Relaxed structures from a DFT study of SiCl3CH3 adsorbed on Si-terminated NbSi2(10-12)

They can include metastable forms and reference structures, such as a clean host or a free molecule. Learned potentials proposed many of the starting structures, and made any amorphous part.

A slab (CCl3H3Nb27Si61), relaxed in rev-vdW-DF2 with the first 45 atoms held:
95
Lattice="14.3393 0 0 -4.658 10.7008 0 0 0 27.5" pbc="T T F"
Si 10.837 1.617 6
Si 6.56 2.243 6.037
Si -0.275 5.184 6
Si 9.787 5.81 6.037
Si 2.952 8.751 6
Si -1.325 9.377 6.037
Si 13.782 0.504 6.487
Si 2.67 4.071 6.487
Si 5.897 7.638 6.487
Nb 8.364 0.541 6.881
Si 4.105 1.081 6.863
Nb 11.592 4.108 6.881
Si 7.332 4.648 6.863
Nb 0.479 7.674 6.881
Si 10.559 8.215 6.863
Nb 0.284 2.986 7.313
Nb 3.511 6.553 7.313
Nb 6.738 10.12 7.313
Nb 1.702 0.082 7.744
Nb 4.929 3.648 7.744
Nb 8.156 7.215 7.744
Si 9.119 3.031 7.763
Si -1.993 6.598 7.763
Si 1.234 10.165 7.763
Si 12.238 1.901 8.138
Si 1.126 5.468 8.138
Si 4.353 9.035 8.138
Si 6.803 2.023 8.588
Si 2.526 2.649 8.626
Si 10.03 5.59 8.588
Si 5.753 6.216 8.626
Si -1.082 9.157 8.588
Si 8.981 9.783 8.626
Si 9.748 0.911 9.076
Si -1.364 4.478 9.076
Si 1.863 8.045 9.076
Nb 4.331 0.947 9.47
Si 0.071 1.487 9.451
Nb 7.558 4.514 9.47
Si 3.298 5.054 9.451
Nb 10.785 8.081 9.47
Si 6.525 8.621 9.451
Nb 10.589 3.393 9.901
Nb -0.523 6.96 9.901
Nb 2.704 10.526 9.901
Nb 12.007 0.494 10.309
Si 5.085 3.425 10.323
Nb 0.894 4.061 10.31
Si 8.312 6.991 10.322
Nb 4.122 7.628 10.31
Si -2.8 10.559 10.323
Si 8.221 2.304 10.711
Si 11.447 5.871 10.711
Si 0.335 9.437 10.718
Si 12.836 3.068 11.181
Si 1.724 6.638 11.174
Si 4.951 10.201 11.177
Si 2.727 2.431 11.257
Si 5.954 5.998 11.255
Si 9.181 9.566 11.256
Si 5.709 1.327 11.707
Si 8.935 4.893 11.711
Si -2.175 8.461 11.709
Nb 0.31 1.384 12.036
Nb 3.538 4.95 12.035
Nb 6.766 8.518 12.036
Si 10.462 1.902 12.215
Si -0.649 5.465 12.214
Si 2.578 9.036 12.22
Nb 3.357 0.205 12.412
Nb 6.584 3.771 12.409
Nb 9.811 7.338 12.407
Si 12.269 0.231 12.944
Nb 7.967 0.889 12.866
Si 1.155 3.789 12.946
Nb 11.194 4.452 12.865
Si 4.387 7.366 12.943
Nb 0.084 8.02 12.873
Si 4.203 2.639 13.21
Si 7.428 6.204 13.209
Si -3.678 9.771 13.207
Si 12.816 2.606 13.578
Si 8.919 3.296 13.607
Si 1.7 6.161 13.559
Si -2.2 6.857 13.594
Si 4.946 9.754 13.572
Si 1.033 10.443 13.606
H 3.046 8.248 15.677
Cl -0.156 8.142 16.722
C 3.053 8.304 16.776
Cl 1.709 5.381 16.915
H 2.994 9.36 17.075
H 3.992 7.874 17.151
Si 1.608 7.372 17.451
Cl 1.55 7.464 19.498

A slab (CCl3H3Nb27Si61), relaxed in rev-vdW-DF2 with the first 45 atoms held:
95
Lattice="14.3393 0 0 -4.658 10.7008 0 0 0 27.5" pbc="T T F"
Si 10.837 1.617 6
Si 6.56 2.243 6.037
Si -0.275 5.184 6
Si 9.787 5.81 6.037
Si 2.952 8.751 6
Si -1.325 9.377 6.037
Si 13.782 0.504 6.487
Si 2.67 4.071 6.487
Si 5.897 7.638 6.487
Nb 8.364 0.541 6.881
Si 4.105 1.081 6.863
Nb 11.592 4.108 6.881
Si 7.332 4.648 6.863
Nb 0.479 7.674 6.881
Si 10.559 8.215 6.863
Nb 0.284 2.986 7.313
Nb 3.511 6.553 7.313
Nb 6.738 10.12 7.313
Nb 1.702 0.082 7.744
Nb 4.929 3.648 7.744
Nb 8.156 7.215 7.744
Si 9.119 3.031 7.763
Si -1.993 6.598 7.763
Si 1.234 10.165 7.763
Si 12.238 1.901 8.138
Si 1.126 5.468 8.138
Si 4.353 9.035 8.138
Si 6.803 2.023 8.588
Si 2.526 2.649 8.626
Si 10.03 5.59 8.588
Si 5.753 6.216 8.626
Si -1.082 9.157 8.588
Si 8.981 9.783 8.626
Si 9.748 0.911 9.076
Si -1.364 4.478 9.076
Si 1.863 8.045 9.076
Nb 4.331 0.947 9.47
Si 0.071 1.487 9.451
Nb 7.558 4.514 9.47
Si 3.298 5.054 9.451
Nb 10.785 8.081 9.47
Si 6.525 8.621 9.451
Nb 10.589 3.393 9.901
Nb -0.523 6.96 9.901
Nb 2.704 10.526 9.901
Nb 12.006 0.493 10.308
Si 5.085 3.424 10.323
Nb 0.894 4.061 10.309
Si 8.312 6.991 10.323
Nb 4.121 7.628 10.311
Si -2.8 10.557 10.323
Si 8.22 2.304 10.712
Si 11.448 5.87 10.713
Si 0.335 9.438 10.712
Si 12.835 3.068 11.181
Si 1.723 6.637 11.182
Si 4.95 10.204 11.179
Si 2.726 2.431 11.256
Si 5.954 5.998 11.257
Si 9.18 9.565 11.256
Si 5.708 1.325 11.711
Si 8.936 4.892 11.711
Si -2.177 8.459 11.71
Nb 0.311 1.384 12.033
Nb 3.537 4.951 12.036
Nb 6.765 8.518 12.033
Si 10.461 1.901 12.213
Si -0.651 5.469 12.216
Si 2.576 9.035 12.213
Nb 3.357 0.204 12.41
Nb 6.584 3.77 12.41
Nb 9.811 7.338 12.41
Si 12.268 0.23 12.943
Nb 7.967 0.885 12.865
Si 1.154 3.794 12.946
Nb 11.194 4.452 12.868
Si 4.385 7.359 12.948
Nb 0.081 8.02 12.867
Si 4.203 2.638 13.208
Si 7.431 6.206 13.21
Si -3.683 9.772 13.207
Si 12.824 2.606 13.576
Si 8.918 3.297 13.607
Si 1.7 6.169 13.577
Si -2.195 6.864 13.608
Si 4.923 9.729 13.571
Si 1.036 10.43 13.607
H 10.643 1.251 15.755
Cl 13.802 0.26 16.52
Cl 6.687 8.715 16.505
C 10.73 1.159 16.848
H 9.74 0.918 17.261
H 11.067 2.122 17.26
Si 7.279 10.53 17.281
Cl 7.456 10.318 19.313

A slab (CCl3H3Nb27Si61), relaxed in rev-vdW-DF2 with the first 45 atoms held:
95
Lattice="14.3393 0 0 -4.658 10.7008 0 0 0 27.5" pbc="T T F"
Si 10.837 1.617 6
Si 6.56 2.243 6.037
Si -0.275 5.184 6
Si 9.787 5.81 6.037
Si 2.952 8.751 6
Si -1.325 9.377 6.037
Si 13.782 0.504 6.487
Si 2.67 4.071 6.487
Si 5.897 7.638 6.487
Nb 8.364 0.541 6.881
Si 4.105 1.081 6.863
Nb 11.592 4.108 6.881
Si 7.332 4.648 6.863
Nb 0.479 7.674 6.881
Si 10.559 8.215 6.863
Nb 0.284 2.986 7.313
Nb 3.511 6.553 7.313
Nb 6.738 10.12 7.313
Nb 1.702 0.082 7.744
Nb 4.929 3.648 7.744
Nb 8.156 7.215 7.744
Si 9.119 3.031 7.763
Si -1.993 6.598 7.763
Si 1.234 10.165 7.763
Si 12.238 1.901 8.138
Si 1.126 5.468 8.138
Si 4.353 9.035 8.138
Si 6.803 2.023 8.588
Si 2.526 2.649 8.626
Si 10.03 5.59 8.588
Si 5.753 6.216 8.626
Si -1.082 9.157 8.588
Si 8.981 9.783 8.626
Si 9.748 0.911 9.076
Si -1.364 4.478 9.076
Si 1.863 8.045 9.076
Nb 4.331 0.947 9.47
Si 0.071 1.487 9.451
Nb 7.558 4.514 9.47
Si 3.298 5.054 9.451
Nb 10.785 8.081 9.47
Si 6.525 8.621 9.451
Nb 10.589 3.393 9.901
Nb -0.523 6.96 9.901
Nb 2.704 10.526 9.901
Nb 12.005 0.494 10.309
Si 5.084 3.425 10.323
Nb 0.894 4.06 10.308
Si 8.312 6.991 10.324
Nb 4.121 7.628 10.31
Si -2.798 10.557 10.324
Si 8.221 2.304 10.712
Si 11.447 5.87 10.713
Si 0.335 9.439 10.713
Si 12.834 3.07 11.183
Si 1.723 6.637 11.183
Si 9.176 9.562 11.246
Si 4.95 10.204 11.182
Si 2.727 2.431 11.256
Si 5.952 5.998 11.258
Si 5.707 1.326 11.711
Si 8.936 4.892 11.71
Si -2.177 8.459 11.713
Nb 0.309 1.383 12.031
Nb 3.536 4.95 12.036
Nb 6.764 8.518 12.036
Si 10.462 1.901 12.214
Si -0.654 5.471 12.215
Si 2.577 9.035 12.215
Nb 3.356 0.205 12.413
Nb 6.585 3.771 12.409
Nb 9.811 7.338 12.411
Si 12.272 0.226 12.944
Nb 7.966 0.887 12.867
Si 1.147 3.797 12.937
Nb 11.194 4.454 12.868
Si 4.381 7.362 12.946
Nb 0.082 8.02 12.867
Si 4.206 2.639 13.207
Si 7.432 6.205 13.207
Si -3.701 9.777 13.198
Si 12.81 2.595 13.58
Si 8.92 3.296 13.606
Si 1.699 6.166 13.579
Si -2.193 6.865 13.611
Si 4.931 9.739 13.577
Si 1.036 10.429 13.605
H 1.943 2.704 15.572
Cl 13.904 0.493 16.542
Cl -1.893 10.272 16.495
C 1.926 2.67 16.673
H 1.202 3.409 17.044
H 2.928 2.923 17.05
Si 1.449 0.974 17.227
Cl 1.433 0.835 19.273

A slab (CCl3H3Nb27Si61), relaxed in rev-vdW-DF2 with the first 45 atoms held:
95
Lattice="14.3393 0 0 -4.658 10.7008 0 0 0 27.5" pbc="T T F"
Si 10.837 1.617 6
Si 6.56 2.243 6.037
Si -0.275 5.184 6
Si 9.787 5.81 6.037
Si 2.952 8.751 6
Si -1.325 9.377 6.037
Si 13.782 0.504 6.487
Si 2.67 4.071 6.487
Si 5.897 7.638 6.487
Nb 8.364 0.541 6.881
Si 4.105 1.081 6.863
Nb 11.592 4.108 6.881
Si 7.332 4.648 6.863
Nb 0.479 7.674 6.881
Si 10.559 8.215 6.863
Nb 0.284 2.986 7.313
Nb 3.511 6.553 7.313
Nb 6.738 10.12 7.313
Nb 1.702 0.082 7.744
Nb 4.929 3.648 7.744
Nb 8.156 7.215 7.744
Si 9.119 3.031 7.763
Si -1.993 6.598 7.763
Si 1.234 10.165 7.763
Si 12.238 1.901 8.138
Si 1.126 5.468 8.138
Si 4.353 9.035 8.138
Si 6.803 2.023 8.588
Si 2.526 2.649 8.626
Si 10.03 5.59 8.588
Si 5.753 6.216 8.626
Si -1.082 9.157 8.588
Si 8.981 9.783 8.626
Si 9.748 0.911 9.076
Si -1.364 4.478 9.076
Si 1.863 8.045 9.076
Nb 4.331 0.947 9.47
Si 0.071 1.487 9.451
Nb 7.558 4.514 9.47
Si 3.298 5.054 9.451
Nb 10.785 8.081 9.47
Si 6.525 8.621 9.451
Nb 10.589 3.393 9.901
Nb -0.523 6.96 9.901
Nb 2.704 10.526 9.901
Nb 12.006 0.494 10.309
Si 5.085 3.424 10.323
Nb 0.894 4.061 10.311
Si 8.312 6.99 10.323
Nb 4.121 7.628 10.308
Si -2.8 10.559 10.323
Si 8.221 2.303 10.713
Si 11.448 5.871 10.713
Si 0.335 9.438 10.712
Si 12.835 3.07 11.182
Si 1.723 6.637 11.179
Si 4.95 10.201 11.18
Si 2.726 2.431 11.257
Si 5.953 5.998 11.256
Si 9.18 9.565 11.256
Si 5.708 1.326 11.71
Si 8.935 4.892 11.71
Si -2.178 8.459 11.711
Nb 0.31 1.384 12.036
Nb 3.538 4.951 12.034
Nb 6.765 8.518 12.033
Si 10.461 1.902 12.216
Si -0.651 5.468 12.214
Si 2.576 9.035 12.213
Nb 3.357 0.204 12.41
Nb 6.584 3.771 12.41
Nb 9.811 7.338 12.41
Si 12.266 0.228 12.946
Nb 7.967 0.886 12.867
Si 1.158 3.793 12.949
Nb 11.193 4.454 12.867
Si 4.383 7.365 12.942
Nb 0.082 8.019 12.865
Si 4.203 2.639 13.21
Si 7.428 6.206 13.209
Si -3.683 9.772 13.208
Si 12.812 2.603 13.578
Si 8.918 3.297 13.608
Si 1.698 6.165 13.572
Si -2.192 6.863 13.607
Si 4.942 9.743 13.575
Si 1.033 10.432 13.607
H 2.739 8.454 15.727
Cl 3.522 5.246 16.52
Cl 5.917 7.558 16.534
C 2.818 8.376 16.823
H 1.831 8.114 17.229
H 3.125 9.352 17.226
Si 4.056 7.085 17.282
Cl 4.218 6.903 19.318

A slab (CCl3H3Nb27Si61), relaxed in rev-vdW-DF2 with the first 45 atoms held:
95
Lattice="14.3393 0 0 -4.658 10.7008 0 0 0 27.5" pbc="T T F"
Si 10.837 1.617 6
Si 6.56 2.243 6.037
Si -0.275 5.184 6
Si 9.787 5.81 6.037
Si 2.952 8.751 6
Si -1.325 9.377 6.037
Si 13.782 0.504 6.487
Si 2.67 4.071 6.487
Si 5.897 7.638 6.487
Nb 8.364 0.541 6.881
Si 4.105 1.081 6.863
Nb 11.592 4.108 6.881
Si 7.332 4.648 6.863
Nb 0.479 7.674 6.881
Si 10.559 8.215 6.863
Nb 0.284 2.986 7.313
Nb 3.511 6.553 7.313
Nb 6.738 10.12 7.313
Nb 1.702 0.082 7.744
Nb 4.929 3.648 7.744
Nb 8.156 7.215 7.744
Si 9.119 3.031 7.763
Si -1.993 6.598 7.763
Si 1.234 10.165 7.763
Si 12.238 1.901 8.138
Si 1.126 5.468 8.138
Si 4.353 9.035 8.138
Si 6.803 2.023 8.588
Si 2.526 2.649 8.626
Si 10.03 5.59 8.588
Si 5.753 6.216 8.626
Si -1.082 9.157 8.588
Si 8.981 9.783 8.626
Si 9.748 0.911 9.076
Si -1.364 4.478 9.076
Si 1.863 8.045 9.076
Nb 4.331 0.947 9.47
Si 0.071 1.487 9.451
Nb 7.558 4.514 9.47
Si 3.298 5.054 9.451
Nb 10.785 8.081 9.47
Si 6.525 8.621 9.451
Nb 10.589 3.393 9.901
Nb -0.523 6.96 9.901
Nb 2.704 10.526 9.901
Nb 12.006 0.494 10.309
Si 5.085 3.425 10.323
Nb 0.894 4.061 10.31
Si 8.312 6.991 10.322
Nb 4.122 7.628 10.31
Si -2.8 10.559 10.323
Si 8.221 2.304 10.711
Si 11.447 5.871 10.711
Si 0.335 9.437 10.719
Si 12.836 3.068 11.181
Si 1.724 6.638 11.175
Si 4.951 10.202 11.178
Si 2.727 2.431 11.256
Si 5.954 5.998 11.255
Si 9.181 9.566 11.256
Si 5.709 1.327 11.706
Si 8.934 4.893 11.711
Si -2.175 8.461 11.71
Nb 0.31 1.383 12.036
Nb 3.537 4.95 12.036
Nb 6.766 8.519 12.035
Si 10.462 1.902 12.215
Si -0.649 5.465 12.214
Si 2.578 9.036 12.22
Nb 3.357 0.206 12.412
Nb 6.584 3.771 12.409
Nb 9.81 7.338 12.407
Si 12.269 0.23 12.944
Nb 7.967 0.888 12.867
Si 1.155 3.787 12.946
Nb 11.194 4.452 12.865
Si 4.388 7.365 12.943
Nb 0.084 8.02 12.874
Si 4.204 2.639 13.21
Si 7.428 6.204 13.209
Si -3.677 9.771 13.207
Si 12.816 2.605 13.578
Si 8.919 3.296 13.607
Si 1.698 6.158 13.559
Si -2.201 6.856 13.592
Si 4.944 9.752 13.572
Si 1.033 10.445 13.605
H 3.049 8.183 15.688
Cl -0.176 8.22 16.669
C 3.036 8.248 16.787
Cl 1.566 5.385 16.928
H 3.016 9.308 17.077
H 3.949 7.782 17.185
Si 1.541 7.383 17.441
Cl 1.444 7.501 19.485
